Relaxed structures from a DFT study of the Al-terminated θ-CuAl2(110) / 14.7 O atoms per nm² / Al2-terminated θ-CuAl2(110) junction

They can include metastable forms and reference structures, such as a clean host or a free molecule. Learned potentials proposed many of the starting structures, and made any amorphous part.

The stack (Al68Cu37O9), relaxed in r2SCAN under constraints:
114
Lattice="8.3567 0 0 -4.0469 7.3115 0 0 0 38" pbc="T T F"
Al 3.536 1.273 6.5
Al -0.599 3.71 6.5
Al 3.624 6.147 6.5
Cu 1.425 0.054 7.27
Cu -0.642 1.273 7.27
Cu 5.647 2.491 7.27
Cu 3.58 3.71 7.27
Cu 1.512 4.929 7.27
Cu -0.555 6.147 7.27
Al 5.603 0.054 8.041
Al 1.469 2.491 8.041
Al -2.666 4.929 8.041
Al 0 0 9.392
Al 2.85 0.109 9.392
Al 4.222 2.437 9.392
Al -1.285 2.546 9.392
Al 0.088 4.874 9.392
Al 2.937 4.983 9.392
Al 5.603 0.054 10.744
Al 1.469 2.491 10.744
Al -2.666 4.929 10.744
Cu 1.424 0.056 11.481
Cu -0.645 1.283 11.484
Cu 5.643 2.487 11.477
Cu 3.586 3.707 11.473
Cu 1.519 4.935 11.486
Cu -0.563 6.152 11.481
Al -0.603 3.719 12.207
Al 3.633 6.15 12.22
Al 3.536 1.27 12.263
Al 2.184 3.641 13.523
Al 0.833 6.216 13.532
Al 0.751 1.251 13.579
Al 6.31 1.268 13.587
Al 4.98 3.745 13.578
Al -1.97 6.095 13.591
Al -0.632 3.652 14.865
Al 3.656 6.244 14.873
Al 3.553 1.264 15.005
Cu 1.473 2.474 15.641
Cu 5.615 0.039 15.725
Cu 5.657 2.496 15.723
Cu 1.427 0.032 15.815
Cu -0.637 1.306 15.811
Cu 3.556 3.74 15.772
Al 1.511 4.924 15.797
Cu -0.565 6.105 15.818
Al -2.709 4.895 16.014
Al 0.969 1.573 17.952
Al 6.446 1.777 18.025
Al 2.712 3.988 18.127
Al 1.061 6.46 18.074
Al -1.758 6.377 18.15
O 1.134 3.229 18.663
O 2.355 0.754 18.787
O 5.114 0.805 18.759
O -0.478 0.882 18.795
O 2.491 5.657 18.801
O -0.301 5.65 18.94
O -1.723 3.273 19.042
O 5.183 5.696 19.016
O 3.879 3.21 19.264
Al 3.731 1.458 19.736
Al -0.154 3.986 19.684
Al 3.746 6.63 19.681
Al 5.3 4.134 19.928
Al 6.762 1.977 21.709
Al 2.587 4.427 21.739
Al -1.515 6.877 21.771
Cu 4.628 0.802 22.022
Cu 0.491 3.247 22.007
Cu -1.579 4.433 22.001
Cu 4.702 5.634 21.979
Cu 2.682 6.882 22.018
Cu 2.57 1.995 22.105
Al 0.467 0.789 22.864
Al 4.68 3.209 22.899
Al 0.554 5.679 22.877
Al 3.206 0.718 24.212
Al 6.045 0.815 24.192
Al -0.936 3.188 24.181
Al 1.882 3.27 24.206
Al 3.301 5.621 24.19
Al -2.25 5.667 24.196
Al 0.432 0.766 25.535
Al 0.52 5.644 25.537
Al 4.659 3.214 25.559
Cu 4.611 0.771 26.279
Cu 2.543 1.989 26.279
Cu 0.476 3.208 26.279
Cu -1.591 4.426 26.279
Cu 4.698 5.645 26.279
Cu 2.631 6.863 26.279
Al 6.722 1.989 27.049
Al 2.587 4.426 27.049
Al -1.547 6.863 27.049
Al 1.119 1.935 28.401
Al 3.968 2.043 28.401
Al 5.341 4.372 28.401
Al -0.166 4.481 28.401
Al 1.206 6.809 28.401
Al 4.056 6.918 28.401
Al 6.722 1.989 29.752
Al 2.587 4.426 29.752
Al -1.547 6.863 29.752
Cu 4.611 0.771 30.522
Cu 2.543 1.989 30.522
Cu 0.476 3.208 30.522
Cu -1.591 4.426 30.522
Cu 4.698 5.645 30.522
Cu 2.631 6.863 30.522
Al 0.432 0.771 31.293
Al 4.654 3.208 31.293
Al 0.52 5.645 31.293

The stack (Al68Cu37O9), relaxed in r2SCAN under constraints:
114
Lattice="8.3567 0 0 -4.0469 7.3115 0 0 0 38" pbc="T T F"
Al 3.536 1.273 6.5
Al -0.599 3.71 6.5
Al 3.624 6.147 6.5
Cu 1.425 0.054 7.27
Cu -0.642 1.273 7.27
Cu 5.647 2.491 7.27
Cu 3.58 3.71 7.27
Cu 1.512 4.929 7.27
Cu -0.555 6.147 7.27
Al 5.603 0.054 8.041
Al 1.469 2.491 8.041
Al -2.666 4.929 8.041
Al 0 0 9.392
Al 2.85 0.109 9.392
Al 4.222 2.437 9.392
Al -1.285 2.546 9.392
Al 0.088 4.874 9.392
Al 2.937 4.983 9.392
Al 5.603 0.054 10.744
Al 1.469 2.491 10.744
Al -2.666 4.929 10.744
Cu 1.424 0.069 11.469
Cu -0.652 1.268 11.493
Cu 5.64 2.487 11.479
Cu 3.571 3.707 11.481
Cu 1.508 4.936 11.494
Cu -0.556 6.162 11.474
Al -0.595 3.712 12.212
Al 3.634 6.138 12.207
Al 3.531 1.283 12.275
Al -1.965 6.116 13.53
Al 0.768 1.321 13.567
Al 6.303 1.292 13.606
Al 2.181 3.714 13.587
Al 4.975 3.75 13.55
Al 0.833 6.216 13.572
Al -0.564 3.627 14.866
Al 3.604 6.237 14.874
Al 3.561 1.292 15.021
Cu 1.434 0.071 15.659
Cu -0.572 6.092 15.728
Cu 5.613 0.086 15.759
Cu -0.622 1.275 15.791
Cu 1.493 2.506 15.774
Cu 5.667 2.538 15.774
Cu 3.569 3.783 15.798
Al -2.681 4.967 15.865
Al 1.496 4.984 15.985
Al 6.57 0.86 18.035
Al 1.05 1.004 17.963
Al 5.33 3.391 18.076
Al 2.467 3.598 18.141
Al -1.273 5.9 18.109
O 5.5 5.085 18.65
O 8.053 0.144 18.807
O 2.478 0.226 18.774
O 6.694 2.532 18.839
O 1.102 2.628 18.766
O 3.875 2.705 18.85
O 5.184 0.21 18.987
O 2.62 5.093 19.144
O -0.141 5.055 19.24
Al 3.756 1.128 19.69
Al -0.279 3.298 19.724
Al 4.203 5.88 19.672
Al 1.252 5.999 19.949
Al 6.738 1.575 21.745
Al 2.614 3.994 21.735
Al -1.569 6.441 21.736
Cu 4.598 0.327 21.965
Cu 2.576 1.577 22.037
Cu 0.479 2.806 22.038
Cu 4.707 5.258 22.017
Cu 2.631 6.448 22.037
Cu -1.579 4.007 22.114
Al 0.445 0.378 22.887
Al 4.678 2.793 22.853
Al 0.52 5.225 22.907
Al 3.195 0.326 24.198
Al 5.993 0.376 24.197
Al -0.949 2.73 24.217
Al 1.885 2.835 24.203
Al 3.269 5.205 24.193
Al -2.274 5.288 24.212
Al 0.409 0.361 25.544
Al 4.629 2.793 25.535
Al 0.496 5.244 25.565
Cu 4.585 0.362 26.285
Cu 2.518 1.58 26.285
Cu 0.451 2.799 26.285
Cu -1.616 4.017 26.285
Cu 4.673 5.236 26.285
Cu 2.606 6.455 26.285
Al 6.696 1.58 27.055
Al 2.562 4.017 27.055
Al -1.573 6.455 27.055
Al 1.093 1.526 28.407
Al 3.943 1.635 28.407
Al 5.316 3.963 28.407
Al -0.192 4.072 28.407
Al 1.181 6.4 28.407
Al 4.031 6.509 28.407
Al 6.696 1.58 29.758
Al 2.562 4.017 29.758
Al -1.573 6.455 29.758
Cu 4.585 0.362 30.528
Cu 2.518 1.58 30.528
Cu 0.451 2.799 30.528
Cu -1.616 4.017 30.528
Cu 4.673 5.236 30.528
Cu 2.606 6.455 30.528
Al 0.407 0.362 31.299
Al 4.629 2.799 31.299
Al 0.495 5.236 31.299

The stack (Al68Cu37O9), relaxed in r2SCAN under constraints:
114
Lattice="8.3567 0 0 -4.0469 7.3115 0 0 0 38" pbc="T T F"
Al 3.536 1.273 6.5
Al -0.599 3.71 6.5
Al 3.624 6.147 6.5
Cu 1.425 0.054 7.27
Cu -0.642 1.273 7.27
Cu 5.647 2.491 7.27
Cu 3.58 3.71 7.27
Cu 1.512 4.929 7.27
Cu -0.555 6.147 7.27
Al 5.603 0.054 8.041
Al 1.469 2.491 8.041
Al -2.666 4.929 8.041
Al 0 0 9.392
Al 2.85 0.109 9.392
Al 4.222 2.437 9.392
Al -1.285 2.546 9.392
Al 0.088 4.874 9.392
Al 2.937 4.983 9.392
Al 5.603 0.054 10.744
Al 1.469 2.491 10.744
Al -2.666 4.929 10.744
Cu 1.417 0.048 11.485
Cu -0.638 1.27 11.478
Cu 5.649 2.487 11.492
Cu 3.579 3.702 11.481
Cu 1.516 4.925 11.477
Cu -0.548 6.138 11.489
Al 3.528 1.266 12.226
Al -0.584 3.701 12.24
Al 3.61 6.147 12.237
Al 6.33 1.213 13.569
Al 0.767 1.323 13.582
Al 2.155 3.672 13.582
Al 4.95 3.699 13.565
Al -1.933 6.141 13.561
Al 0.872 6.166 13.584
Al 3.519 1.229 14.915
Al -0.628 3.702 14.959
Al 3.634 6.098 14.951
Cu -2.68 4.912 15.605
Cu 1.424 0.038 15.722
Cu 5.611 2.451 15.679
Cu 1.493 4.923 15.749
Cu -0.623 1.276 15.769
Cu 3.565 3.649 15.757
Cu -0.554 6.128 15.806
Al 5.634 0.056 16.045
Al 1.484 2.485 16.095
Al -2.35 5.743 17.882
Al 4.419 3.161 18.029
Al 0.116 0.954 18.105
Al 0.564 5.617 18.096
O 5.88 4.084 18.619
O 4.601 6.555 18.671
O 1.668 1.613 18.839
O -0.941 6.421 18.805
O 4.466 1.561 18.884
O 0.368 4.052 18.972
O 1.905 6.473 18.951
O 3.173 4.002 19.138
O 7.226 1.692 19.216
Al 3.034 0.702 19.63
Al -1.189 3.46 19.708
Al 3.4 5.698 19.699
Al 5.805 0.753 19.803
Al 1.706 3.157 19.797
Al 0.253 0.611 21.737
Al 4.485 3.072 21.695
Al 0.316 5.486 21.742
Cu 4.427 0.602 21.896
Cu 2.374 1.833 21.888
Cu 2.465 6.71 21.939
Cu 0.315 3.051 21.988
Cu -1.768 4.236 21.99
Cu 4.503 5.487 22.018
Al -1.743 6.696 22.825
Al 6.542 1.823 22.869
Al 2.407 4.273 22.854
Al 0.996 1.792 24.146
Al 3.792 1.836 24.118
Al 1.056 6.676 24.14
Al 5.187 4.2 24.153
Al -0.328 4.297 24.154
Al 3.883 6.747 24.159
Al 6.573 1.816 25.513
Al 2.437 4.259 25.511
Al -1.695 6.706 25.481
Cu 4.462 0.604 26.228
Cu 2.395 1.822 26.228
Cu 0.328 3.041 26.228
Cu -1.739 4.26 26.228
Cu 4.55 5.478 26.228
Cu 2.483 6.697 26.228
Al 0.284 0.604 26.998
Al 4.506 3.041 26.998
Al 0.372 5.478 26.998
Al 3.038 0.55 28.35
Al 5.887 0.658 28.35
Al -1.097 2.987 28.35
Al 1.753 3.095 28.35
Al 3.125 5.424 28.35
Al -2.382 5.533 28.35
Al 0.284 0.604 29.701
Al 4.506 3.041 29.701
Al 0.372 5.478 29.701
Cu 4.462 0.604 30.472
Cu 2.395 1.822 30.472
Cu 0.328 3.041 30.472
Cu -1.739 4.26 30.472
Cu 4.55 5.478 30.472
Cu 2.483 6.697 30.472
Al 6.573 1.822 31.242
Al 2.439 4.26 31.242
Al -1.696 6.697 31.242

The stack (Al68Cu37O9), relaxed in r2SCAN under constraints:
114
Lattice="8.3567 0 0 -4.0469 7.3115 0 0 0 38" pbc="T T F"
Al 3.536 1.273 6.5
Al -0.599 3.71 6.5
Al 3.624 6.147 6.5
Cu 1.425 0.054 7.27
Cu -0.642 1.273 7.27
Cu 5.647 2.491 7.27
Cu 3.58 3.71 7.27
Cu 1.512 4.929 7.27
Cu -0.555 6.147 7.27
Al 5.603 0.054 8.041
Al 1.469 2.491 8.041
Al -2.666 4.929 8.041
Al 0 0 9.392
Al 2.85 0.109 9.392
Al 4.222 2.437 9.392
Al -1.285 2.546 9.392
Al 0.088 4.874 9.392
Al 2.937 4.983 9.392
Al 5.603 0.054 10.744
Al 1.469 2.491 10.744
Al -2.666 4.929 10.744
Cu 1.422 0.054 11.486
Cu -0.647 1.268 11.488
Cu 5.644 2.485 11.49
Cu 3.577 3.705 11.487
Cu 1.515 4.939 11.489
Cu -0.555 6.157 11.487
Al -0.595 3.717 12.194
Al 3.62 6.148 12.244
Al 3.53 1.265 12.274
Al 2.129 3.664 13.548
Al 0.765 1.289 13.566
Al 6.287 1.253 13.592
Al 4.985 3.775 13.558
Al -1.984 6.127 13.583
Al 0.813 6.165 13.613
Al -0.642 3.736 14.844
Al 3.504 6.195 14.941
Al 3.56 1.263 14.999
Cu -0.681 1.311 15.732
Cu 5.64 2.556 15.726
Cu 3.521 3.74 15.677
Cu 1.367 0.06 15.788
Cu 5.563 0.077 15.763
Cu 1.438 4.905 15.783
Cu -0.611 6.144 15.799
Al 1.428 2.503 15.972
Al 5.619 4.937 16.021
Al 8.217 0.019 17.895
Al -0.066 4.875 17.918
Al 2.671 0.03 17.999
Al 6.547 2.385 17.994
Al 2.764 4.611 17.97
O -0.229 3.182 18.514
O 4.152 5.621 18.524
O 6.802 0.75 18.745
O 1.225 0.78 18.828
O 1.386 5.524 18.781
O -1.448 5.675 18.787
O 4.087 0.723 18.851
O 2.618 3.146 19.02
O 5.385 3.193 19.161
Al 1.024 2.412 19.611
Al 5.472 4.955 19.626
Al 1.461 7.116 19.594
Al 3.977 2.244 19.826
Al 6.703 1.889 21.632
Al 2.523 4.339 21.61
Al -1.603 6.751 21.652
Cu 4.583 0.687 21.854
Cu 2.51 1.883 21.928
Cu 0.433 3.073 21.92
Cu 4.653 5.517 21.905
Cu 2.561 6.752 21.945
Cu -1.642 4.32 22.032
Al 0.379 0.638 22.784
Al 4.609 3.106 22.805
Al 0.462 5.535 22.76
Al 3.17 0.646 24.096
Al 5.968 0.696 24.098
Al -0.964 3.039 24.115
Al 1.853 3.131 24.092
Al 3.233 5.499 24.096
Al -2.297 5.602 24.116
Al 0.383 0.662 25.444
Al 0.473 5.541 25.438
Al 4.603 3.092 25.465
Cu 4.562 0.661 26.186
Cu 2.494 1.88 26.186
Cu 0.427 3.098 26.186
Cu -1.64 4.317 26.186
Cu 4.649 5.536 26.186
Cu 2.582 6.754 26.186
Al 6.673 1.88 26.956
Al 2.538 4.317 26.956
Al -1.596 6.754 26.956
Al 1.07 1.826 28.308
Al 3.919 1.934 28.308
Al 5.292 4.263 28.308
Al -0.215 4.371 28.308
Al 1.157 6.7 28.308
Al 4.007 6.809 28.308
Al 6.673 1.88 29.659
Al 2.538 4.317 29.659
Al -1.596 6.754 29.659
Cu 4.562 0.661 30.429
Cu 2.494 1.88 30.429
Cu 0.427 3.098 30.429
Cu -1.64 4.317 30.429
Cu 4.649 5.536 30.429
Cu 2.582 6.754 30.429
Al 0.383 0.661 31.2
Al 4.606 3.098 31.2
Al 0.471 5.536 31.2

The stack (Al68Cu37O9), relaxed in r2SCAN under constraints:
114
Lattice="8.3567 0 0 -4.0469 7.3115 0 0 0 38" pbc="T T F"
Al 3.536 1.273 6.5
Al -0.599 3.71 6.5
Al 3.624 6.147 6.5
Cu 1.425 0.054 7.27
Cu -0.642 1.273 7.27
Cu 5.647 2.491 7.27
Cu 3.58 3.71 7.27
Cu 1.512 4.929 7.27
Cu -0.555 6.147 7.27
Al 5.603 0.054 8.041
Al 1.469 2.491 8.041
Al -2.666 4.929 8.041
Al 0 0 9.392
Al 2.85 0.109 9.392
Al 4.222 2.437 9.392
Al -1.285 2.546 9.392
Al 0.088 4.874 9.392
Al 2.937 4.983 9.392
Al 5.603 0.054 10.744
Al 1.469 2.491 10.744
Al -2.666 4.929 10.744
Cu 1.427 0.067 11.469
Cu -0.649 1.265 11.497
Cu 5.644 2.484 11.48
Cu 3.575 3.703 11.481
Cu 1.511 4.935 11.496
Cu -0.552 6.16 11.477
Al -0.591 3.71 12.214
Al 3.638 6.134 12.207
Al 3.535 1.278 12.279
Al -1.956 6.107 13.534
Al 0.777 1.313 13.569
Al 6.309 1.282 13.607
Al 2.188 3.706 13.587
Al 4.985 3.75 13.552
Al 0.842 6.204 13.58
Al -0.544 3.615 14.873
Al 3.62 6.22 14.88
Al 3.584 1.274 15.025
Cu 1.453 0.058 15.652
Cu -0.551 6.073 15.73
Cu 5.635 0.072 15.777
Cu -0.604 1.259 15.789
Cu 1.515 2.49 15.786
Cu 5.687 2.532 15.755
Cu 3.586 3.768 15.787
Al -2.667 4.958 15.891
Al 1.514 4.966 16.003
Al 6.674 0.779 18.045
Al 1.159 0.929 17.97
Al 5.437 3.314 18.074
Al 2.57 3.524 18.131
Al -1.159 5.827 18.114
O -2.747 5.012 18.642
O 8.161 0.066 18.81
O 2.587 0.152 18.778
O 6.804 2.457 18.831
O 1.209 2.553 18.77
O 3.98 2.629 18.842
O 5.293 0.135 19.005
O 2.73 5.02 19.129
O -0.027 4.974 19.243
Al 3.861 1.055 19.698
Al -0.174 3.216 19.731
Al 4.311 5.799 19.676
Al 1.372 5.914 19.955
Al 2.802 3.84 21.732
Al -1.378 6.288 21.744
Al 6.927 1.423 21.754
Cu 4.787 0.177 21.976
Cu 2.766 1.427 22.034
Cu 0.668 2.657 22.033
Cu 4.892 5.107 22.007
Cu 2.822 6.299 22.023
Cu -1.39 3.854 22.107
Al 0.637 0.227 22.887
Al 4.868 2.644 22.86
Al 0.715 5.07 22.907
Al 3.387 0.167 24.198
Al 6.191 0.221 24.2
Al -0.754 2.579 24.215
Al 2.083 2.678 24.202
Al -2.08 5.129 24.21
Al 3.463 5.052 24.189
Al 0.608 0.198 25.544
Al 4.83 2.632 25.537
Al 0.697 5.081 25.566
Cu 4.787 0.199 26.285
Cu 2.719 1.417 26.285
Cu 0.652 2.636 26.285
Cu -1.415 3.854 26.285
Cu 4.874 5.073 26.285
Cu 2.807 6.292 26.285
Al 6.898 1.417 27.056
Al 2.763 3.854 27.056
Al -1.371 6.292 27.056
Al 1.294 1.363 28.407
Al 4.144 1.472 28.407
Al 5.517 3.8 28.407
Al 0.01 3.909 28.407
Al 1.382 6.237 28.407
Al 4.232 6.346 28.407
Al 6.898 1.417 29.758
Al 2.763 3.854 29.758
Al -1.371 6.292 29.758
Cu 4.787 0.199 30.529
Cu 2.719 1.417 30.529
Cu 0.652 2.636 30.529
Cu -1.415 3.854 30.529
Cu 4.874 5.073 30.529
Cu 2.807 6.292 30.529
Al 0.608 0.199 31.299
Al 4.83 2.636 31.299
Al 0.696 5.073 31.299

The stack (Al68Cu37O9), relaxed in r2SCAN under constraints:
114
Lattice="8.3567 0 0 -4.0469 7.3115 0 0 0 38" pbc="T T F"
Al 3.536 1.273 6.5
Al -0.599 3.71 6.5
Al 3.624 6.147 6.5
Cu 1.425 0.054 7.27
Cu -0.642 1.273 7.27
Cu 5.647 2.491 7.27
Cu 3.58 3.71 7.27
Cu 1.512 4.929 7.27
Cu -0.555 6.147 7.27
Al 5.603 0.054 8.041
Al 1.469 2.491 8.041
Al -2.666 4.929 8.041
Al 0 0 9.392
Al 2.85 0.109 9.392
Al 4.222 2.437 9.392
Al -1.285 2.546 9.392
Al 0.088 4.874 9.392
Al 2.937 4.983 9.392
Al 5.603 0.054 10.744
Al 1.469 2.491 10.744
Al -2.666 4.929 10.744
Cu 1.429 0.065 11.467
Cu -0.651 1.275 11.501
Cu 5.641 2.491 11.484
Cu 3.584 3.711 11.479
Cu 1.51 4.928 11.504
Cu -0.556 6.156 11.479
Al -0.617 3.717 12.248
Al 3.638 6.141 12.234
Al 3.541 1.28 12.271
Al 0.765 1.298 13.556
Al 6.301 1.284 13.61
Al 2.221 3.694 13.565
Al 4.995 3.759 13.624
Al -1.977 6.069 13.558
Al 0.847 6.21 13.554
Al 3.585 1.292 15.033
Al -0.684 3.673 15.008
Al 3.714 6.18 14.962
Cu 1.459 0.034 15.642
Cu -0.619 1.274 15.746
Cu 1.491 2.493 15.659
Cu -0.577 6.059 15.652
Cu 5.622 0.057 15.78
Cu 5.667 2.529 15.826
Cu 3.616 3.788 15.774
Al 1.523 4.94 15.915
Al -2.695 5.004 16.647
Al 1.333 1.133 17.868
Al -0.123 6.546 17.887
Al 6.719 1.208 18.01
Al 2.948 3.72 18.125
O 5.501 5.157 18.495
O 1.46 2.793 18.621
O -0.107 0.426 18.724
O 2.789 0.416 18.665
O 5.313 0.284 18.856
O -1.398 2.764 18.959
O 2.855 5.292 19.009
O 4.196 2.861 19.149
O 0.198 5.252 19.156
Al 4.368 6.153 19.528
Al 0.142 3.486 19.627
Al 5.663 3.787 19.678
Al 3.906 1.243 19.822
Al 1.573 6.109 19.992
Al 7.102 1.532 21.7
Al 2.934 3.956 21.725
Al -1.205 6.422 21.672
Cu 5.058 5.189 21.751
Cu 4.955 0.316 21.944
Cu -1.251 3.971 21.916
Cu 0.822 2.789 21.951
Cu 3.005 6.427 21.962
Cu 2.897 1.539 22.071
Al 0.797 0.322 22.816
Al 5.026 2.762 22.838
Al 0.849 5.195 22.866
Al 6.368 0.36 24.137
Al -0.604 2.737 24.127
Al -1.939 5.217 24.096
Al 3.639 5.191 24.112
Al 3.528 0.255 24.154
Al 2.229 2.83 24.151
Al 0.766 0.326 25.467
Al 4.995 2.776 25.492
Al 0.85 5.218 25.508
Cu 4.944 0.336 26.215
Cu 2.877 1.555 26.215
Cu 0.81 2.774 26.215
Cu -1.257 3.992 26.215
Cu 5.032 5.211 26.215
Cu 2.965 6.429 26.215
Al 7.056 1.555 26.986
Al 2.921 3.992 26.986
Al -1.214 6.429 26.986
Al 1.452 1.501 28.337
Al 4.302 1.609 28.337
Al 5.675 3.938 28.337
Al 0.167 4.046 28.337
Al 1.54 6.375 28.337
Al 4.39 6.484 28.337
Al 7.056 1.555 29.689
Al 2.921 3.992 29.689
Al -1.214 6.429 29.689
Cu 4.944 0.336 30.459
Cu 2.877 1.555 30.459
Cu 0.81 2.774 30.459
Cu -1.257 3.992 30.459
Cu 5.032 5.211 30.459
Cu 2.965 6.429 30.459
Al 0.766 0.336 31.229
Al 4.988 2.774 31.229
Al 0.854 5.211 31.229

The stack (Al68Cu37O9), relaxed in r2SCAN under constraints:
114
Lattice="8.3567 0 0 -4.0469 7.3115 0 0 0 38" pbc="T T F"
Al 3.536 1.273 6.5
Al -0.599 3.71 6.5
Al 3.624 6.147 6.5
Cu 1.425 0.054 7.27
Cu -0.642 1.273 7.27
Cu 5.647 2.491 7.27
Cu 3.58 3.71 7.27
Cu 1.512 4.929 7.27
Cu -0.555 6.147 7.27
Al 5.603 0.054 8.041
Al 1.469 2.491 8.041
Al -2.666 4.929 8.041
Al 0 0 9.392
Al 2.85 0.109 9.392
Al 4.222 2.437 9.392
Al -1.285 2.546 9.392
Al 0.088 4.874 9.392
Al 2.937 4.983 9.392
Al 5.603 0.054 10.744
Al 1.469 2.491 10.744
Al -2.666 4.929 10.744
Cu 1.434 0.057 11.483
Cu -0.643 1.277 11.497
Cu 5.639 2.489 11.47
Cu 3.583 3.71 11.492
Cu 1.509 4.929 11.498
Cu -0.561 6.149 11.472
Al -0.618 3.714 12.206
Al 3.632 6.153 12.205
Al 3.546 1.268 12.276
Al 2.206 3.682 13.55
Al 0.773 1.247 13.566
Al 6.293 1.262 13.582
Al 5.005 3.743 13.598
Al -1.978 6.075 13.582
Al 0.823 6.207 13.555
Al -0.602 3.624 14.878
Al 3.656 6.19 14.882
Al 3.586 1.25 15.044
Cu 1.504 2.472 15.603
Cu -0.624 1.26 15.744
Cu -0.549 6.077 15.717
Cu 1.43 0.011 15.792
Cu 5.634 0.039 15.768
Cu 5.687 2.48 15.777
Cu 3.595 3.763 15.781
Al 1.498 4.927 15.887
Al -2.62 4.868 16.108
Al 4.244 6.568 17.802
Al 1.357 1.609 17.897
Al 6.627 1.8 18.043
Al 2.93 4 18.119
Al -1.033 6.391 18.08
O -0.181 0.904 18.529
O -2.685 5.678 18.593
O 2.894 5.725 18.635
O 2.76 0.776 18.685
O 1.424 3.213 18.716
O 5.463 0.845 19.045
O -1.435 3.311 19.006
O 4.156 3.273 19.23
O 0.165 5.637 19.247
Al 3.951 1.553 19.803
Al 0.11 3.868 19.779
Al 5.568 4.289 19.773
Al 1.704 6.519 19.765
Al 2.768 4.065 21.711
Al -1.379 6.512 21.745
Al 6.937 1.605 21.76
Cu 4.781 0.411 22.017
Cu 0.659 2.886 22.028
Cu -1.414 4.073 21.993
Cu 4.884 5.26 22.035
Cu 2.777 6.477 22.015
Cu 2.751 1.642 22.054
Al 0.622 0.403 22.844
Al 4.855 2.84 22.9
Al 0.677 5.296 22.933
Al 3.36 0.377 24.21
Al 6.193 0.442 24.199
Al -0.767 2.815 24.196
Al 2.055 2.894 24.199
Al -2.082 5.319 24.206
Al 3.447 5.251 24.19
Al 0.594 0.403 25.517
Al 4.812 2.843 25.565
Al 0.668 5.285 25.578
Cu 4.766 0.406 26.286
Cu 2.699 1.625 26.286
Cu 0.632 2.843 26.286
Cu -1.435 4.062 26.286
Cu 4.854 5.28 26.286
Cu 2.787 6.499 26.286
Al 6.877 1.625 27.056
Al 2.743 4.062 27.056
Al -1.392 6.499 27.056
Al 1.274 1.57 28.407
Al 4.124 1.679 28.407
Al 5.496 4.007 28.407
Al -0.011 4.116 28.407
Al 1.362 6.445 28.407
Al 4.212 6.553 28.407
Al 6.877 1.625 29.759
Al 2.743 4.062 29.759
Al -1.392 6.499 29.759
Cu 4.766 0.406 30.529
Cu 2.699 1.625 30.529
Cu 0.632 2.843 30.529
Cu -1.435 4.062 30.529
Cu 4.854 5.28 30.529
Cu 2.787 6.499 30.529
Al 0.588 0.406 31.299
Al 4.81 2.843 31.299
Al 0.676 5.28 31.299

The stack (Al68Cu37O9), relaxed in r2SCAN under constraints:
114
Lattice="8.3567 0 0 -4.0469 7.3115 0 0 0 38" pbc="T T F"
Al 3.536 1.273 6.5
Al -0.599 3.71 6.5
Al 3.624 6.147 6.5
Cu 1.425 0.054 7.27
Cu -0.642 1.273 7.27
Cu 5.647 2.491 7.27
Cu 3.58 3.71 7.27
Cu 1.512 4.929 7.27
Cu -0.555 6.147 7.27
Al 5.603 0.054 8.041
Al 1.469 2.491 8.041
Al -2.666 4.929 8.041
Al 0 0 9.392
Al 2.85 0.109 9.392
Al 4.222 2.437 9.392
Al -1.285 2.546 9.392
Al 0.088 4.874 9.392
Al 2.937 4.983 9.392
Al 5.603 0.054 10.744
Al 1.469 2.491 10.744
Al -2.666 4.929 10.744
Cu 1.427 0.052 11.47
Cu -0.643 1.271 11.5
Cu 5.648 2.494 11.485
Cu 3.58 3.708 11.467
Cu 1.517 4.936 11.493
Cu -0.557 6.147 11.496
Al 3.533 1.271 12.244
Al -0.604 3.717 12.25
Al 3.645 6.139 12.265
Al 2.173 3.664 13.544
Al 0.795 1.286 13.564
Al 6.307 1.262 13.576
Al 4.995 3.779 13.565
Al -1.991 6.121 13.609
Al 0.838 6.16 13.588
Al 3.605 1.218 14.956
Al -0.672 3.792 15.004
Al 3.677 6.125 15.055
Cu 5.674 2.552 15.648
Cu 1.438 0.033 15.746
Cu -0.644 1.301 15.715
Cu 3.59 3.691 15.664
Cu 1.509 4.923 15.689
Cu 5.636 0.038 15.784
Cu -0.565 6.131 15.775
Al 1.441 2.494 15.953
Al -2.659 4.904 16.626
Al 5.978 1.773 17.847
Al 3.153 3.205 17.968
Al 1.525 5.73 17.996
Al 1.518 0.479 18.09
O 1.648 2.281 18.49
O -2.611 4.918 18.488
O 4.422 2.229 18.723
O 2.943 4.798 18.769
O 5.717 0.079 18.856
O 0.254 4.765 18.903
O -3.919 7.17 19.035
O -1.107 2.176 19.109
O -1.144 7.138 19.101
Al 0.406 3.078 19.574
Al -1.271 5.396 19.614
Al 4.388 5.449 19.602
Al 4.199 0.818 19.821
Al 7.151 0.59 20.004
Al 5.559 2.836 21.649
Al 1.363 0.409 21.694
Al 1.456 5.249 21.68
Cu -2.725 5.268 21.75
Cu 5.524 0.404 21.935
Cu 1.361 2.819 21.883
Cu -0.675 4.065 21.878
Cu 3.456 1.61 22.045
Cu 3.546 6.46 21.957
Al -0.723 1.637 22.844
Al 3.505 4.031 22.791
Al -0.627 6.468 22.818
Al 2.015 1.571 24.12
Al 4.896 1.678 24.128
Al -2.092 4.057 24.07
Al 0.722 4.082 24.091
Al 2.13 6.447 24.116
Al -3.41 6.509 24.089
Al 3.505 4.057 25.441
Al -0.731 1.616 25.483
Al -0.637 6.484 25.469
Cu 5.52 0.398 26.185
Cu 3.453 1.617 26.185
Cu 1.385 2.835 26.185
Cu -0.682 4.054 26.185
Cu -2.749 5.272 26.185
Cu 3.54 6.491 26.185
Al 1.342 0.398 26.955
Al 5.564 2.835 26.955
Al 1.429 5.272 26.955
Al 4.095 0.344 28.307
Al 6.945 0.452 28.307
Al -0.039 2.781 28.307
Al 2.81 2.89 28.307
Al 4.183 5.218 28.307
Al -1.324 5.327 28.307
Al 1.342 0.398 29.658
Al 5.564 2.835 29.658
Al 1.429 5.272 29.658
Cu 5.52 0.398 30.429
Cu 3.453 1.617 30.429
Cu 1.385 2.835 30.429
Cu -0.682 4.054 30.429
Cu -2.749 5.272 30.429
Cu 3.54 6.491 30.429
Al -0.726 1.617 31.199
Al 3.496 4.054 31.199
Al -0.638 6.491 31.199
